Relaxed structures: F-43m GaAs(100) on P42/mnm MgF2(100)

6 cells of GaAs(100) on 7 of MgF2(100), with [010] along [01-1]; the film is strained by +4.9% and −3.2% in the plane and −0.5% along its normal. The learned potential PET-MAD placed the film on the substrate, for up to three pairs of terminations. DFT then relaxed up to 6 Å on each side of the interface, with the rest of the substrate held and the rest of the film rigid, and the same atoms of each slab alone.

The strained slab of F-43m GaAs(100) alone (48 As and 48 Ga atoms), relaxed in r2SCAN+rVV10:
96
Lattice="3.0267 4.5863 0 -15.1333 9.1727 0 0 0 33.6" pbc="T T F"
Ga -0.404 1.708 6.703
Ga -5.448 4.766 6.703
Ga -10.492 7.824 6.703
As -0.959 3.918 6.862
As -6.003 6.977 6.862
As -1.865 7.142 6.862
As -11.047 10.034 6.862
As -6.909 10.2 6.862
As -11.954 13.256 6.863
Ga -2.925 3.236 8.334
Ga -7.969 6.294 8.334
Ga -13.013 9.351 8.334
Ga 1.111 4 8.363
Ga -3.934 7.058 8.363
Ga -8.978 10.116 8.363
As -3.431 5.139 9.803
As 0.609 5.92 9.803
As -8.475 8.197 9.803
As -4.435 8.978 9.803
As -13.519 11.254 9.803
As -9.479 12.035 9.803
Ga -0.402 1.707 11.176
Ga -5.446 4.765 11.176
Ga -1.41 5.529 11.171
Ga -10.49 7.823 11.176
Ga -6.454 8.587 11.171
Ga -11.499 11.645 11.171
As -0.905 3.618 12.608
As -5.95 6.676 12.608
As -1.914 7.44 12.608
As -10.994 9.734 12.608
As -6.959 10.498 12.608
As -12.003 13.556 12.608
Ga -2.923 3.236 13.987
Ga 1.112 4 13.987
Ga -7.968 6.293 13.987
Ga -3.932 7.058 13.987
Ga -13.012 9.351 13.987
Ga -8.977 10.115 13.987
As -3.427 5.147 15.417
As 0.608 5.912 15.417
As -8.472 8.205 15.417
As -4.436 8.969 15.417
As -13.516 11.262 15.417
As -9.481 12.027 15.417
Ga -0.401 1.707 16.797
Ga -5.446 4.765 16.797
Ga -1.41 5.529 16.797
Ga -10.49 7.822 16.797
Ga -6.455 8.586 16.797
Ga -11.499 11.644 16.797
As -0.905 3.618 18.227
As -5.95 6.676 18.227
As -1.914 7.44 18.227
As -10.994 9.734 18.227
As -6.959 10.498 18.227
As -12.003 13.556 18.227
Ga -2.923 3.236 19.606
Ga 1.112 4 19.606
Ga -7.968 6.293 19.606
Ga -3.932 7.058 19.606
Ga -13.012 9.351 19.606
Ga -8.977 10.115 19.606
As -3.427 5.147 21.036
As 0.608 5.912 21.036
As -8.472 8.205 21.036
As -4.436 8.969 21.036
As -13.516 11.262 21.036
As -9.481 12.027 21.036
Ga -0.401 1.707 22.415
Ga -5.446 4.765 22.415
Ga -1.41 5.529 22.415
Ga -10.49 7.822 22.415
Ga -6.455 8.586 22.415
Ga -11.499 11.644 22.415
As -0.9 3.617 23.839
As -5.945 6.674 23.839
As -1.923 7.44 23.842
As -10.989 9.732 23.839
As -6.968 10.497 23.842
As -12.012 13.555 23.842
Ga -2.924 3.238 25.235
Ga -7.969 6.296 25.235
Ga -13.013 9.353 25.235
Ga 1.106 4 25.268
Ga -3.938 7.058 25.268
Ga -8.982 10.115 25.268
As -2.185 1.399 26.776
As -7.229 4.456 26.776
As -3.666 5.078 26.772
Ga -1.412 5.53 26.844
As -12.274 7.514 26.776
As -8.71 8.136 26.772
Ga -6.456 8.588 26.844
As -13.755 11.194 26.772
Ga -11.5 11.645 26.844

The interface (48 As, 112 F, 48 Ga and 56 Mg atoms), relaxed in r2SCAN+rVV10:
264
Lattice="3.0267 4.5863 0 -15.1333 9.1727 0 0 0 57.6" pbc="T T F"
F -0.001 1.638 6.864
F -9.081 6.224 6.864
F -6.054 6.224 6.864
F -3.028 6.224 6.864
F -0.001 6.224 6.864
F -12.108 10.811 6.864
F -9.081 10.811 6.864
Mg -1.514 2.237 7.846
Mg -10.594 6.823 7.846
Mg -7.567 6.823 7.846
Mg -4.541 6.823 7.846
Mg -1.514 6.823 7.846
Mg -13.621 11.409 7.846
Mg -10.594 11.409 7.846
F -3.027 3.308 8.693
F 0 3.308 8.693
F -12.107 7.894 8.693
F -9.08 7.894 8.693
F -6.054 7.894 8.693
F -3.027 7.894 8.693
F -12.107 12.48 8.693
F -1.514 0.953 9.306
F -7.567 5.539 9.306
F -4.541 5.539 9.306
F -1.514 5.539 9.306
F -13.621 10.126 9.306
F -10.594 10.126 9.306
F -7.567 10.126 9.306
Mg -0.001 0.003 10.184
Mg -6.054 4.589 10.184
Mg -3.027 4.589 10.184
Mg -0.001 4.589 10.184
Mg -12.107 9.176 10.184
Mg -9.081 9.176 10.184
Mg -6.054 9.176 10.184
F -4.54 3.659 11.072
F -1.514 3.659 11.072
F 1.513 3.659 11.072
F -10.594 8.246 11.072
F -7.567 8.246 11.072
F -4.54 8.246 11.072
F -10.594 12.832 11.072
F 0 1.375 11.593
F -9.08 5.961 11.593
F -6.053 5.961 11.593
F -3.027 5.961 11.593
F 0 5.961 11.593
F -12.107 10.547 11.593
F -9.08 10.547 11.593
Mg -1.513 2.293 12.494
Mg 1.513 2.293 12.494
Mg -10.593 6.88 12.494
Mg -7.567 6.88 12.494
Mg -4.54 6.88 12.494
Mg -1.513 6.879 12.494
Mg -10.593 11.466 12.494
F -3.027 3.198 13.399
F 0 3.198 13.399
F -12.107 7.784 13.399
F -9.08 7.784 13.399
F -6.053 7.784 13.399
F -3.027 7.784 13.399
F -12.107 12.371 13.399
F -7.567 5.491 13.882
F -4.54 5.491 13.882
F -1.513 5.491 13.882
F 1.513 5.491 13.882
F -13.62 10.078 13.882
F -10.593 10.078 13.882
F -7.567 10.078 13.882
Mg 0 0 14.787
Mg -6.053 4.586 14.787
Mg -3.027 4.586 14.787
Mg 0 4.586 14.787
Mg -12.107 9.173 14.787
Mg -9.08 9.173 14.787
Mg -6.053 9.173 14.787
F -4.54 3.682 15.692
F -1.513 3.681 15.692
F 1.513 3.681 15.692
F -13.62 8.268 15.692
F -10.593 8.268 15.692
F -7.567 8.268 15.692
F -4.54 8.268 15.692
F 0 1.388 16.175
F -9.08 5.975 16.175
F -6.053 5.975 16.175
F -3.027 5.975 16.175
F 0 5.975 16.175
F -12.107 10.561 16.175
F -9.08 10.561 16.175
Mg -1.513 2.293 17.08
Mg 1.513 2.293 17.08
Mg -10.593 6.88 17.08
Mg -7.567 6.88 17.08
Mg -4.54 6.88 17.08
Mg -1.513 6.879 17.08
Mg -10.593 11.466 17.08
F -3.027 3.198 17.985
F 0 3.198 17.985
F -12.107 7.784 17.985
F -9.08 7.784 17.985
F -6.053 7.784 17.985
F -3.027 7.784 17.985
F -12.107 12.371 17.985
F -7.567 5.491 18.468
F -4.54 5.491 18.468
F -1.513 5.491 18.468
F 1.513 5.491 18.468
F -13.62 10.078 18.468
F -10.593 10.078 18.468
F -7.567 10.078 18.468
Mg 0 0 19.373
Mg -6.053 4.586 19.373
Mg -3.027 4.586 19.373
Mg 0 4.586 19.373
Mg -12.107 9.173 19.373
Mg -9.08 9.173 19.373
Mg -6.053 9.173 19.373
F -4.538 3.662 20.272
F -1.514 3.662 20.264
F 1.514 3.663 20.265
F -10.594 8.248 20.267
F -7.566 8.247 20.265
F -4.538 8.244 20.267
F -10.592 12.832 20.266
F 0.001 1.364 20.807
F -9.08 5.947 20.808
F -6.047 5.946 20.807
F -3.022 5.947 20.811
F -0.001 5.95 20.812
F -12.104 10.535 20.806
F -9.076 10.532 20.81
Mg -1.514 2.308 21.69
Mg 1.518 2.306 21.69
Mg -10.591 6.888 21.696
Mg -7.561 6.888 21.69
Mg -4.534 6.878 21.698
Mg -1.512 6.892 21.706
Mg -10.59 11.47 21.694
F 0.002 3.265 22.541
F -9.078 7.849 22.542
F -6.042 7.847 22.541
F -12.097 12.439 22.544
F -3.022 3.264 22.565
F -12.108 7.847 22.551
F -3.031 7.846 22.558
F -1.507 1.045 23.191
F -7.555 5.605 23.173
F -4.535 5.617 23.222
F -1.518 5.608 23.194
F -13.607 10.202 23.181
F -10.589 10.199 23.199
F -7.564 10.209 23.205
Mg -6.047 4.526 24.034
Mg 0 4.542 24.001
Mg -12.104 9.116 24.022
Mg -9.074 9.108 24.023
Mg -6.039 9.125 24.002
Mg -12.089 13.723 24.006
Mg -3.025 4.524 24.062
F 1.525 3.875 24.912
F -7.542 8.404 24.905
F -4.545 3.819 24.953
F -1.488 3.9 24.995
F -10.594 8.445 24.954
F -13.619 8.496 24.984
F -4.543 8.531 25.006
As 1.137 2.985 27.639
As -3.93 6.39 27.707
As -8.786 8.397 27.65
Ga -5.318 5.421 29.314
Ga -2.303 6.001 29.34
Ga -0.248 2.35 29.39
Ga -10.334 8.498 29.384
Ga -7.369 9.062 29.371
Ga -12.448 12.099 29.375
As -6.33 7.239 30.642
As -5.249 3.433 30.729
As -1.338 4.167 30.655
As -11.38 10.308 30.67
As -0.255 0.352 30.767
As -10.413 6.481 30.758
Ga -4.316 7.66 32.05
Ga -3.285 3.81 32.142
Ga 0.691 4.609 32.078
Ga -8.332 6.849 32.079
Ga -13.371 9.903 32.127
Ga -9.389 10.71 32.128
As 1.23 2.679 33.516
As -7.843 4.954 33.529
As -3.807 5.753 33.528
As -8.861 8.768 33.527
As -2.8 1.897 33.557
As -12.89 8.015 33.569
Ga -0.783 2.284 34.911
Ga -5.828 5.341 34.911
Ga -1.792 6.105 34.911
Ga -10.872 8.399 34.911
Ga -6.837 9.163 34.911
Ga -11.881 12.221 34.911
As -0.278 0.373 36.341
As -5.323 3.431 36.341
As -1.287 4.195 36.341
As -10.367 6.488 36.341
As -6.332 7.253 36.341
As -11.376 10.31 36.341
Ga -3.305 3.812 37.72
Ga 0.73 4.577 37.72
Ga -8.35 6.87 37.72
Ga -4.314 7.634 37.72
Ga -13.394 9.928 37.72
Ga -9.359 10.692 37.72
As -2.801 1.902 39.15
As 1.235 2.666 39.15
As -7.845 4.959 39.15
As -3.81 5.724 39.15
As -12.89 8.017 39.15
As -8.854 8.781 39.15
Ga -0.783 2.284 40.53
Ga -5.828 5.341 40.53
Ga -1.792 6.105 40.53
Ga -10.872 8.399 40.53
Ga -6.837 9.163 40.53
Ga -11.881 12.221 40.53
As -0.278 0.373 41.96
As -5.323 3.431 41.96
As -1.287 4.195 41.96
As -10.367 6.488 41.96
As -6.332 7.253 41.96
As -11.376 10.31 41.96
Ga -3.305 3.812 43.339
Ga 0.73 4.577 43.339
Ga -8.35 6.87 43.339
Ga -4.314 7.634 43.339
Ga -13.394 9.928 43.339
Ga -9.359 10.692 43.339
As -2.801 1.902 44.769
As 1.235 2.666 44.769
As -7.845 4.959 44.769
As -3.81 5.724 44.769
As -12.89 8.017 44.769
As -8.854 8.781 44.769
Ga -0.761 2.278 46.148
Ga -5.805 5.335 46.148
Ga -10.85 8.393 46.148
Ga -1.816 6.118 46.151
Ga -6.86 9.175 46.151
Ga -11.905 12.233 46.151
As -0.286 0.375 47.637
As -5.33 3.432 47.637
As -1.292 4.195 47.563
As -10.375 6.49 47.637
As -6.337 7.253 47.563
As -11.381 10.31 47.563
Ga -3.186 3.342 48.888
Ga 0.601 5.042 48.894
Ga -8.231 6.4 48.888
Ga -4.443 8.1 48.894
Ga -13.275 9.457 48.888
Ga -9.488 11.157 48.894
As -2.819 1.9 50.686
As -7.864 4.958 50.686
As -12.908 8.015 50.686

The strained slab of F-43m GaAs(100) alone (48 As and 48 Ga atoms), relaxed in r2SCAN+rVV10:
96
Lattice="3.0267 4.5863 0 -15.1333 9.1727 0 0 0 38.4" pbc="T T F"
As 1.247 2.701 7.651
As -3.798 5.759 7.651
As -8.843 8.817 7.651
Ga -0.223 2.398 9.423
Ga -5.267 5.455 9.423
Ga -2.322 6.023 9.425
Ga -10.312 8.513 9.423
Ga -7.367 9.08 9.425
Ga -12.411 12.138 9.425
As -1.275 4.21 10.714
As -6.319 7.267 10.714
As -11.364 10.325 10.714
As -0.263 0.39 10.813
As -5.307 3.447 10.813
As -10.352 6.505 10.813
Ga -3.269 3.812 12.164
Ga 0.722 4.615 12.161
Ga -8.314 6.869 12.164
Ga -4.323 7.673 12.161
Ga -13.358 9.927 12.164
Ga -9.367 10.73 12.161
As -2.787 1.92 13.611
As 1.249 2.686 13.585
As -7.831 4.977 13.611
As -3.796 5.743 13.585
As -12.875 8.035 13.611
As -8.84 8.8 13.585
Ga -0.769 2.304 14.972
Ga -5.813 5.362 14.972
Ga -1.778 6.126 14.972
Ga -10.858 8.419 14.972
Ga -6.822 9.183 14.972
Ga -11.867 12.241 14.972
As -0.264 0.393 16.402
As -5.309 3.451 16.402
As -1.273 4.215 16.402
As -10.353 6.509 16.402
As -6.318 7.273 16.402
As -11.362 10.33 16.402
Ga -3.291 3.833 17.781
Ga 0.744 4.597 17.781
Ga -8.336 6.89 17.781
Ga -4.3 7.655 17.781
Ga -13.38 9.948 17.781
Ga -9.345 10.712 17.781
As -2.786 1.922 19.211
As 1.249 2.687 19.211
As -7.831 4.98 19.211
As -3.795 5.744 19.211
As -12.875 8.037 19.211
As -8.84 8.802 19.211
Ga -0.769 2.304 20.591
Ga -5.813 5.362 20.591
Ga -1.778 6.126 20.591
Ga -10.858 8.419 20.591
Ga -6.822 9.183 20.591
Ga -11.867 12.241 20.591
As -0.264 0.393 22.021
As -5.309 3.451 22.021
As -1.273 4.215 22.021
As -10.353 6.509 22.021
As -6.318 7.273 22.021
As -11.362 10.33 22.021
Ga -3.291 3.833 23.4
Ga 0.744 4.597 23.4
Ga -8.336 6.89 23.4
Ga -4.3 7.655 23.4
Ga -13.38 9.948 23.4
Ga -9.345 10.712 23.4
As -2.786 1.922 24.83
As 1.249 2.687 24.83
As -7.831 4.98 24.83
As -3.795 5.744 24.83
As -12.875 8.037 24.83
As -8.84 8.802 24.83
Ga -0.747 2.298 26.209
Ga -5.791 5.356 26.209
Ga -1.802 6.138 26.212
Ga -10.836 8.413 26.209
Ga -6.846 9.196 26.212
Ga -11.891 12.253 26.212
As -1.278 4.215 27.624
As -6.322 7.273 27.624
As -11.367 10.33 27.624
As -0.272 0.395 27.698
As -5.316 3.453 27.698
As -10.361 6.51 27.698
Ga -3.172 3.363 28.949
Ga -8.217 6.42 28.949
Ga -13.261 9.478 28.949
Ga 0.615 5.062 28.955
Ga -4.429 8.12 28.955
Ga -9.474 11.177 28.955
As -2.805 1.921 30.747
As -7.85 4.978 30.747
As -12.894 8.036 30.747
